Relaxed structures from a DFT study of the reaction Sb (second layer) + Ge (top layer) → Sb (top layer) + Ge (second layer) (direct exchange between the top two layers; the two bonded atoms swap places directly, with no adatom or vacancy to help) on clean Ge(001)-2×1

They can include metastable forms and reference structures, such as a clean host or a free molecule. Learned potentials proposed many of the starting structures, and made any amorphous part.

A slab (Ge111H32Sb, net moment 1 μB), relaxed in r2SCAN+rVV10 with the first 64 atoms held:
144
Lattice="16.001 0 0 0 16.001 0 0 0 22.5" pbc="T T F"
H 2 0.829 6
H 6 0.829 6
H 10.001 0.829 6
H 14.001 0.829 6
H 2 3.171 6
H 6 3.171 6
H 10.001 3.171 6
H 14.001 3.171 6
H 2 4.829 6
H 6 4.829 6
H 10.001 4.829 6
H 14.001 4.829 6
H 2 7.171 6
H 6 7.171 6
H 10.001 7.171 6
H 14.001 7.171 6
H 2 8.83 6
H 6 8.83 6
H 10.001 8.83 6
H 14.001 8.83 6
H 2 11.172 6
H 6 11.172 6
H 10.001 11.172 6
H 14.001 11.172 6
H 2 12.83 6
H 6 12.83 6
H 10.001 12.83 6
H 14.001 12.83 6
H 2 15.172 6
H 6 15.172 6
H 10.001 15.172 6
H 14.001 15.172 6
Ge 2 2 7
Ge 6 2 7
Ge 10.001 2 7
Ge 14.001 2 7
Ge 2 6 7
Ge 6 6 7
Ge 10.001 6 7
Ge 14.001 6 7
Ge 2 10.001 7
Ge 6 10.001 7
Ge 10.001 10.001 7
Ge 14.001 10.001 7
Ge 2 14.001 7
Ge 6 14.001 7
Ge 10.001 14.001 7
Ge 14.001 14.001 7
Ge 0 2 8.414
Ge 4 2 8.414
Ge 8.001 2 8.414
Ge 12.001 2 8.414
Ge 0 6 8.414
Ge 4 6 8.414
Ge 8.001 6 8.414
Ge 12.001 6 8.414
Ge 0 10.001 8.414
Ge 4 10.001 8.414
Ge 8.001 10.001 8.414
Ge 12.001 10.001 8.414
Ge 0 14.001 8.414
Ge 4 14.001 8.414
Ge 8.001 14.001 8.414
Ge 12.001 14.001 8.414
Ge 4.015 0 9.827
Ge 7.95 0.001 9.831
Ge 12.014 -0.001 9.822
Ge 15.939 0 9.822
Ge 4.043 3.996 9.817
Ge 7.984 4.002 9.821
Ge 12.046 3.999 9.831
Ge 15.972 4 9.822
Ge 4.009 8.003 9.82
Ge 7.956 8 9.827
Ge 12.025 8.003 9.817
Ge 15.94 8.002 9.821
Ge 4.067 12 9.825
Ge 7.994 12 9.826
Ge 12.059 12.001 9.826
Ge 15.991 12.002 9.823
Ge 1.968 0 11.145
Ge 2.014 3.997 11.142
Ge 1.968 8.005 11.146
Ge 2.036 12.004 11.144
Ge 10.01 3.982 11.167
Ge 9.994 8.021 11.15
Ge 10.032 12.001 11.158
Ge 9.982 15.995 11.16
Ge 6.015 3.966 11.307
Ge 14.017 4 11.333
Ge 5.973 8.032 11.314
Ge 13.976 8.005 11.326
Ge 6.037 11.999 11.33
Ge 14.033 12.007 11.322
Ge 5.976 15.995 11.33
Ge 13.972 15.999 11.324
Ge 1.992 2.001 12.533
Ge 1.97 5.999 12.523
Ge 10.084 6.011 12.502
Ge 2.007 10.004 12.535
Ge 10.027 10.005 12.547
Ge 2.003 14.002 12.536
Ge 10.007 13.997 12.542
Ge 9.996 1.988 12.555
Ge 5.856 5.992 12.707
Ge 5.986 1.991 12.802
Ge 13.995 1.993 12.787
Ge 13.993 6.007 12.786
Ge 6.014 10.008 12.811
Ge 14.013 10.01 12.781
Ge 6.007 13.996 12.794
Ge 14 14.003 12.787
Ge 8.079 1.797 14.121
Ge 0.077 1.862 14.126
Ge 3.897 2.131 14.131
Ge 11.915 2.11 14.136
Ge 3.851 5.871 14.139
Ge 11.921 5.9 14.149
Ge 0.073 6.128 14.124
Ge 0.091 9.875 14.123
Ge 8.119 9.899 14.131
Ge 3.917 10.139 14.135
Ge 11.941 10.16 14.125
Ge 3.918 13.872 14.129
Ge 11.92 13.875 14.13
Ge 0.086 14.128 14.124
Ge 8.094 14.117 14.127
Sb 8.064 6.083 14.202
Ge 0.965 3.993 14.917
Ge 2.993 8.02 14.917
Ge 11.08 8.047 14.935
Ge 0.988 12.003 14.915
Ge 9.019 12.016 14.901
Ge 3.009 15.997 14.914
Ge 11.006 15.988 14.903
Ge 9.066 3.814 15.046
Ge 0.605 8.001 15.739
Ge 3.377 12.008 15.748
Ge 11.391 12.014 15.746
Ge 0.621 15.995 15.741
Ge 8.63 15.961 15.749
Ge 3.355 3.994 15.755
Ge 11.459 3.995 15.767
Ge 8.726 8.147 15.859

A slab (Ge111H32Sb, net moment 1 μB), relaxed in r2SCAN+rVV10 with the first 64 atoms held:
144
Lattice="16.001 0 0 0 16.001 0 0 0 22.5" pbc="T T F"
H 2 0.829 6
H 6 0.829 6
H 10.001 0.829 6
H 14.001 0.829 6
H 2 3.171 6
H 6 3.171 6
H 10.001 3.171 6
H 14.001 3.171 6
H 2 4.829 6
H 6 4.829 6
H 10.001 4.829 6
H 14.001 4.829 6
H 2 7.171 6
H 6 7.171 6
H 10.001 7.171 6
H 14.001 7.171 6
H 2 8.83 6
H 6 8.83 6
H 10.001 8.83 6
H 14.001 8.83 6
H 2 11.172 6
H 6 11.172 6
H 10.001 11.172 6
H 14.001 11.172 6
H 2 12.83 6
H 6 12.83 6
H 10.001 12.83 6
H 14.001 12.83 6
H 2 15.172 6
H 6 15.172 6
H 10.001 15.172 6
H 14.001 15.172 6
Ge 2 2 7
Ge 6 2 7
Ge 10.001 2 7
Ge 14.001 2 7
Ge 2 6 7
Ge 6 6 7
Ge 10.001 6 7
Ge 14.001 6 7
Ge 2 10.001 7
Ge 6 10.001 7
Ge 10.001 10.001 7
Ge 14.001 10.001 7
Ge 2 14.001 7
Ge 6 14.001 7
Ge 10.001 14.001 7
Ge 14.001 14.001 7
Ge 0 2 8.414
Ge 4 2 8.414
Ge 8.001 2 8.414
Ge 12.001 2 8.414
Ge 0 6 8.414
Ge 4 6 8.414
Ge 8.001 6 8.414
Ge 12.001 6 8.414
Ge 0 10.001 8.414
Ge 4 10.001 8.414
Ge 8.001 10.001 8.414
Ge 12.001 10.001 8.414
Ge 0 14.001 8.414
Ge 4 14.001 8.414
Ge 8.001 14.001 8.414
Ge 12.001 14.001 8.414
Ge 4.062 0 9.822
Ge 7.989 0 9.824
Ge 12.065 0 9.823
Ge 15.986 0 9.827
Ge 4.016 4 9.824
Ge 7.943 4.001 9.826
Ge 12.013 3.998 9.824
Ge 15.942 4 9.822
Ge 4.064 8 9.825
Ge 7.979 8.001 9.822
Ge 12.054 8 9.82
Ge 15.989 8.001 9.826
Ge 4.016 12 9.824
Ge 7.943 12 9.826
Ge 12.013 12.003 9.823
Ge 15.941 12.002 9.823
Ge 2.032 0.001 11.145
Ge 10.036 0 11.145
Ge 1.97 4 11.145
Ge 2.032 8.002 11.147
Ge 10.024 8.001 11.139
Ge 1.97 12.001 11.145
Ge 9.976 4.005 11.153
Ge 9.976 11.995 11.152
Ge 6.028 0 11.325
Ge 14.028 0 11.334
Ge 5.973 4.005 11.33
Ge 13.972 3.992 11.323
Ge 6.027 8.001 11.337
Ge 14.021 8.001 11.32
Ge 5.973 11.996 11.33
Ge 13.971 12.01 11.323
Ge 2.001 2.001 12.536
Ge 9.995 1.998 12.536
Ge 2.001 6 12.535
Ge 9.956 6.013 12.525
Ge 2.001 10.002 12.538
Ge 9.956 9.989 12.526
Ge 2.001 14.001 12.533
Ge 9.995 14.002 12.533
Ge 5.995 2 12.783
Ge 13.998 2 12.797
Ge 6.008 5.998 12.801
Ge 14.016 5.998 12.775
Ge 6.008 10.003 12.8
Ge 14.015 10.003 12.774
Ge 5.995 14.002 12.784
Ge 13.998 14.001 12.799
Ge 3.915 1.872 14.129
Ge 11.908 1.855 14.136
Ge 0.087 2.129 14.13
Ge 8.076 2.12 14.125
Ge 0.089 5.867 14.134
Ge 8.107 5.907 14.116
Ge 11.904 6.024 14.077
Ge 3.915 6.131 14.129
Ge 3.917 9.871 14.129
Ge 11.904 9.977 14.078
Ge 0.088 10.132 14.134
Ge 8.106 10.092 14.116
Ge 0.089 13.87 14.129
Ge 8.078 13.879 14.123
Ge 3.913 14.131 14.128
Ge 11.906 14.146 14.134
Ge 0.989 -0.001 14.915
Ge 8.978 -0.001 14.918
Ge 10.942 3.948 14.923
Ge 3.019 4.002 14.919
Ge 0.986 7.999 14.918
Ge 3.02 12 14.918
Ge 10.941 12.053 14.924
Ge 11.195 8 15.374
Ge 3.38 0.001 15.743
Ge 0.626 3.995 15.747
Ge 8.561 4.008 15.717
Ge 3.378 8.001 15.743
Sb 8.496 7.999 15.728
Ge 0.627 12.004 15.747
Ge 8.559 11.992 15.716
Ge 11.371 -0.001 15.753

A slab (Ge111H32Sb, net moment 1 μB), relaxed in r2SCAN+rVV10 with the first 64 atoms held:
144
Lattice="16.001 0 0 0 16.001 0 0 0 22.5" pbc="T T F"
H 2 0.829 6
H 6 0.829 6
H 10.001 0.829 6
H 14.001 0.829 6
H 2 3.171 6
H 6 3.171 6
H 10.001 3.171 6
H 14.001 3.171 6
H 2 4.829 6
H 6 4.829 6
H 10.001 4.829 6
H 14.001 4.829 6
H 2 7.171 6
H 6 7.171 6
H 10.001 7.171 6
H 14.001 7.171 6
H 2 8.83 6
H 6 8.83 6
H 10.001 8.83 6
H 14.001 8.83 6
H 2 11.172 6
H 6 11.172 6
H 10.001 11.172 6
H 14.001 11.172 6
H 2 12.83 6
H 6 12.83 6
H 10.001 12.83 6
H 14.001 12.83 6
H 2 15.172 6
H 6 15.172 6
H 10.001 15.172 6
H 14.001 15.172 6
Ge 2 2 7
Ge 6 2 7
Ge 10.001 2 7
Ge 14.001 2 7
Ge 2 6 7
Ge 6 6 7
Ge 10.001 6 7
Ge 14.001 6 7
Ge 2 10.001 7
Ge 6 10.001 7
Ge 10.001 10.001 7
Ge 14.001 10.001 7
Ge 2 14.001 7
Ge 6 14.001 7
Ge 10.001 14.001 7
Ge 14.001 14.001 7
Ge 0 2 8.414
Ge 4 2 8.414
Ge 8.001 2 8.414
Ge 12.001 2 8.414
Ge 0 6 8.414
Ge 4 6 8.414
Ge 8.001 6 8.414
Ge 12.001 6 8.414
Ge 0 10.001 8.414
Ge 4 10.001 8.414
Ge 8.001 10.001 8.414
Ge 12.001 10.001 8.414
Ge 0 14.001 8.414
Ge 4 14.001 8.414
Ge 8.001 14.001 8.414
Ge 12.001 14.001 8.414
Ge 4.06 -0.001 9.821
Ge 12.058 -0.001 9.827
Ge 15.985 0 9.825
Ge 4.015 4 9.825
Ge 7.951 4 9.823
Ge 12.026 4 9.819
Ge 15.938 4 9.826
Ge 4.06 8.002 9.821
Ge 7.989 8.003 9.822
Ge 12.057 8.001 9.827
Ge 15.985 8.001 9.825
Ge 4.012 12 9.825
Ge 7.936 12.001 9.823
Ge 12.011 12 9.825
Ge 15.936 12.001 9.823
Ge 7.989 15.999 9.822
Ge 2.031 0.001 11.144
Ge 1.969 4 11.146
Ge 9.988 4 11.138
Ge 2.031 8 11.144
Ge 1.966 12 11.144
Ge 9.964 12 11.146
Ge 10.025 0.004 11.152
Ge 10.025 7.997 11.153
Ge 14.027 0.002 11.331
Ge 5.98 4 11.321
Ge 13.974 4 11.337
Ge 6.03 8.007 11.322
Ge 14.027 7.997 11.331
Ge 5.97 12.001 11.33
Ge 13.97 12 11.328
Ge 6.03 15.994 11.322
Ge 2.003 2 12.536
Ge 10.046 2.013 12.523
Ge 2.002 6.001 12.534
Ge 10.046 5.987 12.521
Ge 2 10 12.534
Ge 10.003 10.001 12.538
Ge 2.001 14.001 12.532
Ge 10.003 14 12.534
Ge 5.987 1.997 12.775
Ge 13.994 1.996 12.799
Ge 5.986 6.003 12.776
Ge 13.994 6.003 12.801
Ge 6.001 10.001 12.792
Ge 14.004 10 12.787
Ge 6.001 14 12.793
Ge 14.004 14 12.789
Ge 3.915 1.87 14.134
Ge 11.898 1.902 14.122
Ge 8.108 2.03 14.057
Ge 0.086 2.129 14.127
Ge 0.087 5.869 14.127
Ge 8.108 5.97 14.055
Ge 3.913 6.133 14.133
Ge 11.898 6.099 14.122
Ge 3.914 9.872 14.128
Ge 11.92 9.877 14.128
Ge 0.087 10.128 14.129
Ge 8.086 10.152 14.135
Ge 8.088 13.849 14.133
Ge 0.089 13.87 14.128
Ge 3.913 14.131 14.127
Ge 11.918 14.125 14.126
Ge 0.987 0 14.914
Ge 3.016 4.001 14.918
Ge 0.987 7.998 14.915
Ge 9.039 8.057 14.915
Ge 3.013 12.002 14.913
Ge 11.017 12.001 14.92
Ge 9.04 15.943 14.916
Ge 11.368 4.001 15.306
Ge 11.416 0.009 15.723
Ge 0.624 3.999 15.742
Ge 3.379 8.005 15.745
Ge 11.415 7.992 15.722
Ge 0.624 11.999 15.742
Ge 3.379 15.998 15.745
Sb 8.677 4 15.761
Ge 8.625 12.001 15.755

A slab (Ge111H32Sb, net moment 1 μB), relaxed in r2SCAN+rVV10 with the first 64 atoms held:
144
Lattice="16.001 0 0 0 16.001 0 0 0 22.5" pbc="T T F"
H 2 0.829 6
H 6 0.829 6
H 10.001 0.829 6
H 14.001 0.829 6
H 2 3.171 6
H 6 3.171 6
H 10.001 3.171 6
H 14.001 3.171 6
H 2 4.829 6
H 6 4.829 6
H 10.001 4.829 6
H 14.001 4.829 6
H 2 7.171 6
H 6 7.171 6
H 10.001 7.171 6
H 14.001 7.171 6
H 2 8.83 6
H 6 8.83 6
H 10.001 8.83 6
H 14.001 8.83 6
H 2 11.172 6
H 6 11.172 6
H 10.001 11.172 6
H 14.001 11.172 6
H 2 12.83 6
H 6 12.83 6
H 10.001 12.83 6
H 14.001 12.83 6
H 2 15.172 6
H 6 15.172 6
H 10.001 15.172 6
H 14.001 15.172 6
Ge 2 2 7
Ge 6 2 7
Ge 10.001 2 7
Ge 14.001 2 7
Ge 2 6 7
Ge 6 6 7
Ge 10.001 6 7
Ge 14.001 6 7
Ge 2 10.001 7
Ge 6 10.001 7
Ge 10.001 10.001 7
Ge 14.001 10.001 7
Ge 2 14.001 7
Ge 6 14.001 7
Ge 10.001 14.001 7
Ge 14.001 14.001 7
Ge 0 2 8.414
Ge 4 2 8.414
Ge 8.001 2 8.414
Ge 12.001 2 8.414
Ge 0 6 8.414
Ge 4 6 8.414
Ge 8.001 6 8.414
Ge 12.001 6 8.414
Ge 0 10.001 8.414
Ge 4 10.001 8.414
Ge 8.001 10.001 8.414
Ge 12.001 10.001 8.414
Ge 0 14.001 8.414
Ge 4 14.001 8.414
Ge 8.001 14.001 8.414
Ge 12.001 14.001 8.414
Ge 4.066 0.001 9.826
Ge 7.995 0 9.827
Ge 12.059 0 9.826
Ge 15.99 -0.001 9.824
Ge 4.009 3.999 9.819
Ge 7.957 4.001 9.829
Ge 12.025 3.998 9.817
Ge 15.94 4 9.821
Ge 4.042 8.004 9.818
Ge 7.986 7.999 9.821
Ge 12.046 8.001 9.832
Ge 15.973 8.003 9.824
Ge 4.018 12 9.827
Ge 7.952 12 9.831
Ge 12.016 12.001 9.822
Ge 15.939 12.002 9.823
Ge 2.035 0 11.146
Ge 1.969 4 11.145
Ge 2.015 8.007 11.141
Ge 1.968 12.004 11.144
Ge 9.994 3.977 11.153
Ge 10.011 8.017 11.168
Ge 9.983 12 11.157
Ge 10.033 15.997 11.16
Ge 6.037 0.001 11.331
Ge 5.973 3.968 11.313
Ge 13.976 3.997 11.327
Ge 6.016 8.033 11.306
Ge 14.017 8.002 11.334
Ge 5.977 12.008 11.33
Ge 13.973 12.005 11.324
Ge 14.033 15.996 11.323
Ge 2.006 2.001 12.533
Ge 10.026 1.992 12.55
Ge 1.97 6.005 12.522
Ge 10.085 5.988 12.503
Ge 1.992 10.004 12.532
Ge 2.003 14.002 12.536
Ge 10.007 13.997 12.537
Ge 9.998 10.009 12.557
Ge 5.854 6.008 12.707
Ge 6.013 1.993 12.81
Ge 14.01 1.993 12.779
Ge 13.994 5.994 12.788
Ge 5.989 10.009 12.798
Ge 13.994 10.01 12.784
Ge 6.01 14.005 12.795
Ge 14.001 14.001 12.789
Ge 3.916 1.862 14.133
Ge 11.94 1.85 14.124
Ge 0.09 2.12 14.119
Ge 8.117 2.098 14.135
Ge 0.074 5.866 14.125
Ge 3.85 6.131 14.139
Ge 11.922 6.107 14.149
Ge 3.901 9.872 14.126
Ge 11.917 9.893 14.136
Ge 0.076 10.133 14.123
Ge 8.08 10.199 14.121
Ge 0.086 13.866 14.128
Ge 8.099 13.879 14.123
Ge 3.919 14.132 14.128
Ge 11.918 14.131 14.126
Sb 8.062 5.91 14.2
Ge 2.994 3.982 14.918
Ge 11.079 3.962 14.939
Ge 0.97 8.002 14.91
Ge 3.012 12.006 14.91
Ge 11.009 12.018 14.903
Ge 0.988 15.991 14.914
Ge 9.019 15.983 14.898
Ge 9.066 8.179 15.039
Ge 0.606 3.992 15.736
Ge 3.357 8.011 15.75
Ge 0.623 11.997 15.744
Ge 8.633 12.037 15.747
Ge 3.376 15.995 15.747
Ge 11.388 15.993 15.741
Ge 11.456 8.01 15.768
Ge 8.727 3.85 15.861
